Relaxed crystal structures

Zr8Co2N (C2/m), relaxed in r2SCAN:
{"group": "C2/m", "cell": {"a": 16.032, "b": 3.291, "c": 7.916, "beta": 95.82}, "sites": [["Zr", "4i", 0.0915, 0, 0.5411], ["Zr", "4i", 0.148, 0, 0.9857], ["Zr", "4i", 0.2886, 0, 0.6657], ["Zr", "4i", 0.4852, 0, 0.8077], ["Co", "4i", 0.323, 0, 0.2537], ["N", "2a", 0, 0, 0]]}
